Relaxed structures: amorphous SiO2/HfO2 with an oxide layer of 75% Ge and 25% Ho

Each slab has the added oxide between SiO2 below and HfO2 above. Learned potentials melted, quenched and relaxed it. DFT then relaxed only its middle, for up to 12 steps.

A slab (Ge6Hf24Ho2O111Si24), relaxed in r2SCAN:
167
Lattice="10.5 0 0 0 10.5 0 0 0 29" pbc="T T F"
O 1.498 8.148 5.124
O 9.318 9.075 5.226
O 4.139 8.991 5.253
O 3.448 6.298 5.544
O 6.758 9.815 5.493
Si 2.994 7.885 5.727
Si 0.307 8.926 5.915
O 0.81 10.486 6.018
Si 5.265 9.789 6.179
Si 8.231 9.89 6.152
O 5.073 0.924 6.354
O 8.931 0.849 6.543
O 4.364 3.748 6.584
O 0.397 2.699 6.796
Si 3.603 5.219 6.804
Si 0.012 1.104 6.906
Si 4.455 2.186 7.191
O 2.082 4.79 7.235
O 2.825 8.132 7.334
O 10.45 8.149 7.333
O 2.952 1.601 7.389
O 5.263 8.869 7.557
O 8.076 9.159 7.585
Si 1.056 3.74 7.905
O 4.382 6.175 7.912
O 8.307 6.559 8.004
Si 4.171 7.804 8.193
Si 9.045 8.014 8.163
O 0.596 0.721 8.405
O 5.297 2.321 8.59
Si 2.056 1.378 8.723
O 6.665 4.502 8.705
O 10.365 4.466 8.711
O 1.91 2.946 9.171
Si 7.615 5.748 9.25
O 2.896 0.352 9.548
Si 5.648 3.526 9.601
O 3.823 8.301 9.706
O 9.427 8.129 9.755
O 4.208 4.259 9.936
O 6.616 6.732 10.114
Si 10.444 4.916 10.313
O 1.661 5.102 10.326
O 8.838 5.415 10.283
Si 2.731 3.916 10.533
Si 3.228 9.603 10.51
O 6.252 2.816 10.924
O 10.306 3.489 11.031
Si 9.573 7.768 11.341
O 1.896 9.265 11.335
O 0.394 0.962 11.499
O 4.275 10.321 11.469
O 0.177 6.501 11.611
O 2.774 2.869 11.687
Si 6.698 7.042 11.729
O 8.456 1.832 11.938
Si 10.002 2.231 11.94
O 8.232 7.336 12.088
O 5.881 8.335 12.182
O 10.028 9.058 12.161
Si 6.898 2.12 12.261
Si 0.799 10.056 12.264
O 6.23 5.69 12.484
O 6.362 0.67 12.786
Ge 5.214 9.83 12.812
O 1.98 5.023 13.154
Si 0.973 6.219 13.155
O 10.499 2.842 13.379
O 6.848 3.277 13.406
O 1.758 7.588 13.595
Ho 2.579 3.063 13.844
Si 6.415 4.786 13.822
O 1.142 10.39 13.774
O 10.147 5.933 14.039
O 4.066 1.51 14.193
O 4.265 9.17 14.15
O 4.955 4.739 14.523
Ge 3.011 8.082 14.719
O 7.486 5.497 14.813
Ge 10.054 2.602 15.034
O 9.045 1.206 15.18
Ge 9.121 5.64 15.402
O 1.222 2.218 15.522
O 6.216 0.075 15.648
O 3.72 6.749 15.615
Ge 4.873 1.293 15.681
Ho 0.53 10.41 15.849
Si 4.199 5.208 15.905
O 9.447 3.937 15.969
O 2.965 4.131 15.998
O 2.199 8.901 16.04
O 5.824 2.679 16.131
O 9.029 9.476 16.183
Ge 7.821 0.271 16.355
O 9.551 6.74 16.62
O 3.622 1.287 16.989
O 5.125 5.195 17.248
Hf 2.222 2.766 17.501
O 7.91 1.561 17.626
O 0.282 1.501 17.672
Hf 5.883 3.255 17.98
O 7.684 4.223 18.044
O 7.306 7.135 17.963
Hf 9.076 8.204 17.955
O 0.495 9.421 17.951
O 4.201 9.566 18.047
O 7.346 9.62 17.959
O 0.645 4.022 18.113
Hf 2.377 8.451 18.076
Hf 9.363 3.021 18.299
O 1.277 6.884 18.357
O 3.868 3.494 18.506
O 3.862 7.138 18.536
Hf 5.681 8.19 18.589
O 5.772 1.555 19.198
O 2.247 1.539 19.291
Hf 0.483 0.366 19.425
Hf 4.008 0.523 19.389
Hf 7.567 0.444 19.51
Hf 4.169 5.371 19.457
Hf 0.52 5.534 19.494
Hf 7.573 5.722 19.483
O 9.328 6.819 19.487
O 9.29 1.642 19.784
O 9.214 9.581 19.838
O 5.902 4.299 19.927
O 2.285 9.553 19.884
O 9.303 4.311 19.957
O 5.849 6.78 19.964
O 5.853 9.62 20.028
O 2.327 4.79 20.057
O 0.57 0.287 21.612
O 4.055 0.279 21.606
O 7.575 0.281 21.611
O 0.571 5.536 21.606
O 4.071 5.532 21.61
O 7.553 5.535 21.611
O 0.565 3.013 21.809
O 4.064 3.003 21.793
O 7.56 3.009 21.799
O 0.57 8.259 21.799
O 4.068 8.255 21.801
O 7.572 8.259 21.808
Hf 2.318 4.126 22.09
Hf 5.81 4.128 22.094
Hf 9.312 4.124 22.092
Hf 2.319 9.377 22.092
Hf 5.818 9.37 22.09
Hf 9.322 9.378 22.098
Hf 0.566 1.54 23.195
Hf 4.062 1.539 23.187
Hf 7.563 1.542 23.189
Hf 0.57 6.792 23.189
Hf 4.067 6.789 23.193
Hf 7.566 6.788 23.195
O 2.314 0.248 23.567
O 5.812 0.248 23.554
O 9.32 0.25 23.569
O 2.319 2.691 23.618
O 5.81 2.689 23.618
O 9.308 2.689 23.617
O 2.319 5.499 23.561
O 5.812 5.496 23.572
O 9.315 5.499 23.558
O 2.317 7.941 23.619
O 5.817 7.939 23.62
O 9.322 7.939 23.621

A slab (Ge6Hf24Ho2O111Si24), relaxed in r2SCAN:
167
Lattice="10.5 0 0 0 10.5 0 0 0 29" pbc="T T F"
O 9.98 6.447 5.093
O 8.835 9.25 5.114
O 1.002 4.284 5.439
O 8.344 1.584 5.52
Si 9.176 7.733 5.731
O 8.813 4.104 5.835
O 4.013 0.08 5.895
O 3.7 4.014 5.857
Si 10.143 5.045 5.934
O 7.734 7.048 5.924
O 5.351 8.254 5.887
Si 8.335 0.041 6.043
O 2.123 1.965 5.96
O 6.27 3.27 6.105
Si 2.203 3.553 6.265
O 1.362 9.98 6.319
Si 7.845 2.907 6.356
O 6.756 10.362 6.382
Si 2.582 0.539 6.547
O 5.545 5.747 6.475
Si 5.262 9.753 6.511
Si 6.294 7.138 6.605
Si 5.084 4.227 6.673
O 10.095 8.07 7.028
O 9.394 0.018 7.298
Si 0.196 9.522 7.384
O 10.331 5.324 7.536
O 1.98 3.914 7.853
O 7.871 2.614 7.971
O 2.798 0.661 8.146
O 4.989 9.603 8.098
O 4.756 4.007 8.242
O 6.611 7.559 8.152
Si 0.583 4.335 8.582
O 10.26 2.956 8.755
O 0.914 9.46 8.832
Si 5.854 8.659 9.065
Si 8.758 2.681 9.354
Si 2.084 10.443 9.411
O 7.12 9.43 9.713
Si 4.973 3.949 9.815
O 9.551 7.571 9.832
O 0.729 5.324 9.864
O 5.006 7.85 10.179
O 8.74 1.335 10.272
O 8.404 3.931 10.35
O 5.601 5.353 10.268
O 3.159 9.633 10.309
O 1.415 1.027 10.411
O 5.861 2.754 10.534
Ge 8.206 8.382 10.613
O 3.633 3.492 10.663
Si 0.005 6.54 10.673
Si 5.689 6.7 11.111
O 7.206 7.184 11.395
Si 4.6 2.524 11.611
O 1.097 7.378 11.563
Si 8.839 0.65 11.743
O 4.346 0.957 11.743
O 9.513 5.882 11.759
O 8.775 9.533 11.753
Si 3.576 10.048 11.829
Si 8.714 4.482 11.866
Si 1.29 1 12.032
O 10.268 0.87 12.462
O 1.893 2.354 12.65
O 9.801 3.491 12.566
O 4.959 6.468 12.561
O 4.509 9.025 12.619
O 2.174 10.271 12.621
O 1.907 5.02 12.729
O 7.741 1.26 12.775
O 7.423 4.681 12.804
O 4.804 3.203 13.056
Ge 1.518 6.663 13.112
Ge 0.927 3.676 13.222
Si 4.423 7.692 13.547
O 2.858 7.428 13.898
Hf 6.024 4.233 14.13
O 0.21 6.53 14.276
Si 7.637 1.321 14.392
O 9.797 9.194 14.536
O 5.338 7.795 14.827
O 6.953 2.688 14.863
O 0.746 3.613 14.92
O 7.07 0.026 15.084
O 9.217 1.47 15.065
Ge 10.182 7.7 15.436
Ge 10.017 0.001 15.67
O 5.159 5.088 15.721
Ho 6.917 8.596 15.929
O 1.178 0.391 16.053
Hf 9.838 3.272 16.228
O 8.663 7.244 16.159
O 8.441 4.565 16.426
O 1.097 8.124 16.411
Ge 1.949 9.601 16.992
O 3.684 9.612 17.124
O 9.265 9.809 17.113
Hf 4.784 5.758 17.51
O 9.563 1.909 17.736
O 0.517 3.973 17.661
O 6.453 7.14 17.672
O 6.491 9.748 17.792
O 3.198 1.647 17.929
O 3.115 6.969 17.895
O 6.526 1.801 18.005
Hf 8.186 5.838 17.951
Hf 4.792 0.574 18.208
O 10.145 6.46 18.188
Hf 8.122 0.527 18.298
O 3.354 4.486 18.266
O 6.19 4.744 18.499
Hf 1.514 5.64 18.462
O 1.537 9.426 18.716
O 8.536 4.264 19.281
Ho 10.089 8.333 19.339
Hf 2.91 2.883 19.423
Hf 10.209 3.047 19.425
Hf 6.532 8.361 19.446
Hf 6.753 3.155 19.495
Hf 3.195 8.289 19.457
O 8.261 9.603 19.653
O 4.713 9.697 19.671
O 8.117 7.041 19.791
O 1.252 1.767 19.929
O 4.834 2.067 19.901
O 1.314 4.348 19.939
O 4.868 7.094 19.903
O 8.345 1.808 19.953
O 1.483 7.107 19.959
O 3.068 2.984 21.576
O 6.573 2.988 21.578
O 10.07 2.985 21.572
O 3.084 8.238 21.583
O 6.579 8.239 21.588
O 10.075 8.234 21.585
O 3.075 0.462 21.773
O 6.575 0.465 21.779
O 10.075 0.461 21.767
O 3.075 5.714 21.77
O 6.574 5.715 21.778
O 10.075 5.714 21.771
Hf 1.324 1.579 22.057
Hf 4.824 1.58 22.064
Hf 8.326 1.58 22.061
Hf 1.325 6.83 22.066
Hf 4.826 6.831 22.07
Hf 8.326 6.833 22.071
Hf 3.071 4.244 23.157
Hf 6.573 4.245 23.162
Hf 10.072 4.243 23.155
Hf 3.076 9.496 23.165
Hf 6.576 9.497 23.169
Hf 10.077 9.498 23.163
O 1.321 2.954 23.526
O 4.822 2.954 23.531
O 8.324 2.956 23.529
O 1.328 8.205 23.534
O 4.827 8.207 23.539
O 8.327 8.206 23.543
O 1.323 0.147 23.588
O 4.823 0.147 23.593
O 8.33 0.148 23.59
O 1.323 5.394 23.586
O 4.82 5.394 23.593
O 8.325 5.395 23.59

A slab (Ge6Hf24Ho2O111Si24), relaxed in r2SCAN:
167
Lattice="10.5 0 0 0 10.5 0 0 0 29" pbc="T T F"
O 6.786 10.088 5.124
O 9.535 0.22 5.329
O 4.285 0.281 5.317
O 1.712 0.873 5.252
O 4.627 8.132 5.383
O 4.343 5.45 5.63
O 7.779 2.079 5.683
O 3.583 2.873 5.676
O 2.183 6.984 5.698
Si 5.308 9.598 5.734
Si 8.001 0.454 5.862
Si 3.167 1.306 5.885
O 9.868 6.897 6.008
Si 0.483 0.132 6.064
Si 3.774 6.914 6.095
O 8.024 4.979 6.275
O 0.832 9.074 6.337
Si 4.42 4.039 6.458
Si 0.841 7.464 6.486
Si 7.532 3.424 6.607
O 5.934 3.531 6.665
Si 8.569 6.41 6.897
O 7.524 7.674 7.139
O 5.565 9.463 7.331
O 7.997 10.326 7.391
O 0.487 0.898 7.51
O 3.092 1.121 7.49
O 3.866 6.94 7.739
Si 7.041 9.083 7.893
O 8.294 2.97 7.958
O 3.903 4.361 7.973
O 1.005 6.893 8.01
O 9.058 6.115 8.408
Si 1.804 0.98 8.455
Si 3.947 5.738 8.846
O 2.003 10.122 9.256
O 1.676 2.235 9.514
Si 8.11 2.636 9.533
O 6.827 8.889 9.462
Si 1.236 6.616 9.588
O 6.531 2.287 9.726
O 2.589 5.759 9.675
O 5.257 5.885 9.837
Si 8.99 5.565 9.919
O 4.126 8.745 10.024
O 8.889 1.392 10.214
O 8.628 4.014 10.215
O 4.041 1.952 10.358
O 0.018 5.873 10.373
O 1.543 7.944 10.43
Si 2.595 9.15 10.38
Si 5.631 9.045 10.557
O 7.803 6.369 10.673
Si 5.54 1.649 10.832
Si 2.608 2.53 10.822
O 5.667 0.059 11.087
Si 6.241 6.295 11.091
O 2.808 4.033 11.388
O 5.925 7.83 11.636
Si 9.062 0.713 11.698
O 0.095 0.217 11.762
O 2.575 9.846 11.826
O 8.154 9.973 12.103
O 2.062 1.835 12.166
O 5.89 2.351 12.236
O 6.118 5.26 12.327
Si 1.507 0.362 12.491
O 8.769 1.951 12.779
Si 2.857 4.613 12.893
O 3.209 6.215 12.852
Ge 5.729 3.791 13.172
O 4.085 3.886 13.717
O 1.449 4.373 13.687
Ho 7.746 9.126 13.998
O 1.393 0.149 14.076
Si 3.204 7.087 14.242
O 3.397 8.682 14.152
Ge 7.91 1.761 14.273
O 6.913 3.393 14.429
O 6.594 0.587 14.457
O 8.964 7.588 14.706
O 9.116 0.088 14.911
O 1.714 6.864 14.873
Ge 1.113 5.252 15.171
O 4.425 6.541 15.159
Ge 2.457 9.808 15.164
O 3.714 0.399 15.687
O 8.688 2.339 15.803
O 9.991 5.239 15.843
O 7.301 5.761 16.144
Ge 8.879 6.579 16.055
O 6.68 8.927 16.127
Hf 5.555 0.281 16.221
Ge 9.621 0.872 16.387
O 2.107 4.649 16.425
O 1.635 9.084 16.471
Hf 7.134 3.643 16.7
O 6.083 1.998 16.82
Hf 5.408 6.362 16.832
O 0.667 1.402 16.899
O 5.488 4.557 17.494
O 8.887 7.403 17.68
O 8.841 0.009 17.792
O 3.654 6.747 18.039
Hf 7.335 8.908 18.044
O 8.367 3.563 18.162
O 3.329 3.368 18.329
Hf 2.205 5.117 18.328
O 5.729 10.105 18.261
O 2.948 0.191 18.418
Ho 2.114 8.588 18.447
Hf 1.902 1.924 18.456
O 6.134 7.375 18.495
O 0.907 6.627 18.764
O 0.789 3.812 18.871
Hf 9.725 7.16 19.64
O 0.411 1.507 19.7
Hf 9.517 3.432 19.719
O 0.342 8.983 19.682
Hf 9.586 0.095 19.809
Hf 4.44 0.269 19.776
O 5.679 1.834 19.81
Hf 4.747 3.515 19.8
Hf 4.71 6.768 19.891
O 8.258 8.807 20.016
O 5.803 5.183 20.159
O 3.204 5.33 20.218
O 8.953 5.362 20.201
O 3.665 8.726 20.162
O 8.458 1.744 20.313
O 3.146 1.845 20.314
O 4.406 0.047 21.899
O 9.655 0.044 21.897
O 4.406 3.55 21.9
O 9.657 3.546 21.896
O 4.406 7.048 21.898
O 9.655 7.045 21.896
O 1.878 0.048 22.094
O 7.127 0.046 22.092
O 1.877 3.546 22.095
O 7.128 3.545 22.093
O 1.878 7.048 22.093
O 7.127 7.045 22.092
Hf 2.99 1.797 22.383
Hf 8.24 1.796 22.379
Hf 2.991 5.299 22.383
Hf 8.241 5.295 22.379
Hf 2.992 8.798 22.381
Hf 8.24 8.796 22.379
Hf 0.404 0.044 23.483
Hf 5.654 0.045 23.483
Hf 0.403 3.545 23.482
Hf 5.655 3.546 23.484
Hf 0.403 7.045 23.482
Hf 5.654 7.045 23.483
O 1.548 1.795 23.906
O 4.357 1.799 23.857
O 6.799 1.795 23.905
O 9.606 1.798 23.854
O 1.547 5.296 23.904
O 4.357 5.302 23.858
O 6.799 5.295 23.904
O 9.607 5.297 23.855
O 1.548 8.796 23.906
O 4.357 8.798 23.858
O 6.8 8.795 23.902
O 9.606 8.796 23.854

A slab (Ge6Hf24Ho2O111Si24), relaxed in r2SCAN:
167
Lattice="10.5 0 0 0 10.5 0 0 0 29" pbc="T T F"
O 9.969 1.146 5.449
O 10.209 9.089 5.362
O 5.078 9.391 5.426
O 7.659 10.104 5.352
O 5.818 1.536 5.466
O 4.571 6.675 5.543
O 2.568 8.235 5.562
O 1.618 2.688 5.712
Si 6.171 0 5.928
O 4.926 4.071 5.913
Si 9.177 10.267 5.882
O 2.42 5.132 5.953
Si 4.148 8.184 6.016
O 7.561 3.459 6.101
Si 1.2 8.951 6.076
O 1.77 10.483 6.088
Si 0.911 1.338 6.218
Si 6.017 2.934 6.306
Si 4.015 5.354 6.331
Si 1.333 4.062 6.547
O 10.188 4.301 6.553
Si 8.727 3.839 7.191
O 0.701 8.116 7.38
O 9.097 10.41 7.522
O 6.209 0.022 7.558
O 4.386 8.223 7.639
O 0.667 1.459 7.818
O 5.759 2.565 7.877
O 4.184 5.686 7.94
O 1.819 3.884 8.068
O 8.077 5.046 8.052
O 8.884 2.545 8.164
Si 9.695 1.157 8.408
Si 5.887 1.155 8.667
Si 4.749 7.035 8.699
O 6.361 6.863 8.909
Si 0.97 7.788 8.915
O 1.605 6.333 8.978
Si 1.543 4.785 9.338
Si 7.262 5.543 9.406
O 4.566 1.104 9.61
O 10.05 7.841 9.612
O 1.886 8.875 9.739
O 7.129 1.108 9.77
O 9.639 0.598 9.904
O 0.133 4.468 10.082
O 4.124 7.029 10.182
O 7.849 9.084 10.215
O 6.711 4.321 10.28
O 2.734 4.384 10.294
Si 8.195 0.135 10.53
O 8.177 6.383 10.481
Si 8.799 7.837 10.569
Si 4.291 1.192 11.24
Si 2.195 9.28 11.309
O 3.405 10.347 11.48
Ge 10.29 3.937 11.701
O 3.399 2.485 11.814
Si 2.853 3.981 11.819
Si 3.882 6.836 11.768
O 9.369 2.54 11.868
Ho 7.156 2.911 11.912
O 5.647 1.413 12.025
O 2.658 7.87 12.04
O 8.31 0.282 12.125
O 0.899 9.869 12.068
O 9.311 8.013 12.151
O 3.583 5.324 12.396
O 9.232 5.067 12.519
O 5.288 7.201 12.514
O 1.368 3.899 12.61
Ge 9.273 6.62 13.218
Hf 9.907 10.374 13.271
O 6.347 4.66 13.398
Ge 6.026 6.423 13.87
O 7.77 6.879 14.11
O 7.263 2.576 14.271
O 0.052 6.713 14.358
O 10.316 1.253 14.614
O 2.848 7.276 14.652
O 8.83 9.596 14.84
Ho 1.069 3.218 14.917
Si 6.147 3.831 14.86
O 2.365 1.537 15.042
O 5.908 8.084 14.95
O 0.809 9.409 14.96
O 4.733 3.078 15.087
O 9.578 3.823 15.148
Ge 1.249 7.757 15.091
O 4.92 0.289 15.317
O 5.267 5.583 15.291
Si 8.322 2.935 15.503
Ge 3.906 1.672 15.702
O 2.249 4.834 15.939
Hf 7.871 8.207 15.887
Ge 5.062 9.225 15.973
O 7.175 3.976 16.15
Hf 3.593 6.256 16.164
Hf 10.221 0.087 16.392
O 8.62 1.703 16.564
O 8.276 6.549 16.783
O 1.193 7.093 16.782
O 3.742 8.497 16.84
O 6.486 9.213 17.081
O 0.866 3.072 17.287
O 9.257 9.021 17.308
O 3.604 1.788 17.463
O 1.256 9.647 17.631
O 6.268 1.895 17.811
Hf 1.339 4.92 17.878
O 3.25 5.71 18.117
O 6.063 5.564 18.229
Hf 0.25 7.993 18.336
O 10.032 1.095 18.508
Hf 8.035 5.706 18.513
Si 4.861 1.786 18.554
Hf 8.085 1.877 18.602
O 10.199 5.967 18.565
Hf 3.12 9.213 18.774
O 4.796 0.156 19.016
Hf 1.227 1.963 19.012
Hf 6.323 9.063 19.148
O 4.687 7.947 19.235
O 4.618 3.244 19.31
O 8.052 3.766 19.332
Hf 4.674 5.212 19.425
O 1.937 7.722 19.437
O 1.875 3.837 19.523
O 7.619 7.449 19.506
O 7.517 0.221 19.571
O 2.298 0.415 19.601
O 0.819 2.085 21.195
O 6.07 2.087 21.199
O 0.824 5.588 21.197
O 6.073 5.586 21.198
O 0.822 9.09 21.198
O 6.073 9.089 21.199
O 3.348 2.087 21.397
O 8.598 2.086 21.394
O 3.351 5.585 21.395
O 8.601 5.587 21.392
O 3.351 9.087 21.395
O 8.599 9.087 21.402
Hf 2.237 0.336 21.68
Hf 7.487 0.337 21.684
Hf 2.237 3.837 21.682
Hf 7.486 3.836 21.681
Hf 2.239 7.336 21.681
Hf 7.488 7.336 21.683
Hf 4.822 2.086 22.786
Hf 10.074 2.085 22.782
Hf 4.825 5.585 22.785
Hf 10.073 5.585 22.783
Hf 4.824 9.087 22.784
Hf 10.077 9.085 22.786
O 0.872 0.337 23.155
O 3.679 0.337 23.208
O 6.121 0.338 23.157
O 8.931 0.338 23.21
O 0.869 3.836 23.152
O 3.678 3.837 23.21
O 6.12 3.835 23.155
O 8.929 3.837 23.205
O 0.871 7.338 23.154
O 3.681 7.337 23.207
O 6.121 7.335 23.155
O 8.93 7.334 23.209

A slab (Ge6Hf24Ho2O111Si24), relaxed in r2SCAN:
167
Lattice="10.5 0 0 0 10.5 0 0 0 30" pbc="T T F"
O 7.376 3.233 5.34
O 6.539 0.26 5.748
Si 7.037 1.801 6.125
O 9.09 5.178 6.24
O 6.461 5.6 6.294
Si 7.638 4.477 6.38
O 8.537 1.467 6.652
O 10.352 9.984 6.709
O 4.227 7.091 6.753
O 6.605 8.215 6.812
O 0.634 2.072 6.933
O 5.668 2.308 6.864
O 10.481 7.232 6.968
Si 6.073 9.755 6.964
Si 5.798 6.813 7.123
O 4.453 9.65 7.101
Si 9.944 0.983 7.239
O 2.06 8.692 7.235
O 3.15 3.108 7.33
O 0.946 4.693 7.341
Si 10.15 5.696 7.365
Si 0.469 8.68 7.485
Si 3.575 8.362 7.571
Si 1.544 3.213 7.671
O 7.687 3.846 7.878
Si 4.573 2.698 7.99
O 6.627 10.364 8.38
O 5.784 6.479 8.73
O 9.738 0.863 8.84
O 4.537 1.378 8.946
O 5.279 3.87 8.905
O 9.519 5.755 8.858
O 0.088 8.867 9.067
O 3.736 7.984 9.16
O 1.504 2.949 9.258
Si 6.876 3.673 9.263
Si 5.978 0.838 9.512
O 6.99 2.113 9.686
Si 4.665 6.851 9.902
Si 10.479 10.305 9.903
O 7.521 4.638 10.349
Si 8.77 5.683 10.263
O 1.359 0.618 10.396
O 3.624 5.678 10.439
O 8.155 7.114 10.627
Si 1.61 2.218 10.66
O 5.841 0.236 10.984
O 5.56 7.439 11.144
O 2.946 3.021 11.22
O 9.854 5.207 11.323
O 9.739 9.867 11.261
O 0.402 2.716 11.631
Si 3.118 4.627 11.61
Si 7.065 7.441 11.786
Si 0.195 4.207 12.225
O 1.657 4.957 12.331
Si 5.322 0.892 12.377
O 5.341 2.518 12.418
O 7.62 8.825 12.422
O 3.85 0.224 12.534
Si 9.196 9.247 12.666
O 4.238 4.811 12.751
O 7.17 6.344 12.977
O 10.019 8.069 13.412
O 2.154 8.611 13.432
O 6.32 0.583 13.589
Si 4.887 3.577 13.583
O 9.787 4.023 13.557
O 9.129 0.045 13.681
Si 3.038 9.922 13.696
O 2.059 0.503 14.387
O 3.709 2.908 14.465
O 6.048 4.171 14.53
Ge 7.716 0.48 14.564
O 4.277 9.468 14.677
Hf 7.139 5.817 14.82
Hf 1.008 7.603 14.753
Ge 9.469 3.233 15.082
Hf 2.369 2.031 15.529
O 8.223 1.953 15.48
O 2.885 7.119 15.561
O 5.802 7.148 15.618
O 0.466 2.69 15.695
Ge 4.287 8.067 15.688
O 8.538 4.511 15.834
O 7.138 9.967 15.807
O 8.35 7.072 15.983
O 0.692 5.8 16.062
O 0.542 8.743 16.256
O 3.387 1.016 16.927
Hf 7.182 8.399 16.988
O 2.636 3.576 17.109
O 4.854 8.916 17.205
Ge 1.757 5.136 17.29
O 5.638 1.848 17.585
Ho 9.194 5.727 17.603
Ge 4.949 0.172 17.681
Si 10.433 8.741 17.752
O 8.871 9.116 17.803
Hf 7.682 2.032 17.904
O 2.916 6.125 18.131
O 9.493 1.304 18.238
O 7.19 6.627 18.27
O 6.633 10.094 18.422
O 8.063 3.875 18.544
O 0.519 4.662 18.518
Hf 3.539 2.478 18.608
O 0.023 7.341 18.594
O 0.764 9.744 18.77
O 4.051 0.395 19.218
O 4.303 4.038 19.409
Hf 0.235 1.01 19.701
O 1.777 2.413 19.662
O 7.352 1.781 19.906
Hf 3.732 5.94 19.866
Ge 6.802 6.834 19.966
O 5.153 7.503 20.026
Hf 7.565 10.046 20.242
O 2.716 7.751 20.37
O 7.933 8.077 20.352
Hf 0.656 4.086 20.466
O 9.771 2.598 20.646
Hf 7.953 3.62 20.574
Ho 0.721 8.383 20.578
Hf 3.953 9.347 20.589
O 6.482 5.289 20.778
O 9.425 5.113 20.93
O 9.534 10.346 20.911
O 2.249 5.204 21.01
O 2.204 10.256 21.039
O 5.819 10.191 21.094
O 0.649 3.895 22.677
O 4.143 3.896 22.676
O 7.646 3.9 22.672
O 0.643 9.146 22.674
O 4.152 9.147 22.672
O 7.642 9.148 22.675
O 0.645 1.171 22.874
O 4.148 1.171 22.868
O 7.646 1.176 22.859
O 0.648 6.42 22.87
O 4.146 6.423 22.866
O 7.645 6.423 22.867
Hf 2.395 0.058 23.157
Hf 5.898 0.055 23.157
Hf 9.393 0.058 23.158
Hf 2.396 5.306 23.162
Hf 5.895 5.307 23.157
Hf 9.395 5.309 23.157
Hf 0.645 2.644 24.262
Hf 4.147 2.64 24.259
Hf 7.645 2.642 24.253
Hf 0.646 7.892 24.258
Hf 4.147 7.892 24.257
Hf 7.645 7.893 24.258
O 2.395 3.934 24.636
O 5.894 3.933 24.627
O 9.394 3.936 24.629
O 2.396 9.185 24.626
O 5.895 9.184 24.633
O 9.39 9.185 24.63
O 2.397 1.493 24.685
O 5.9 1.491 24.682
O 9.391 1.494 24.685
O 2.397 6.744 24.685
O 5.894 6.742 24.684
O 9.395 6.744 24.683
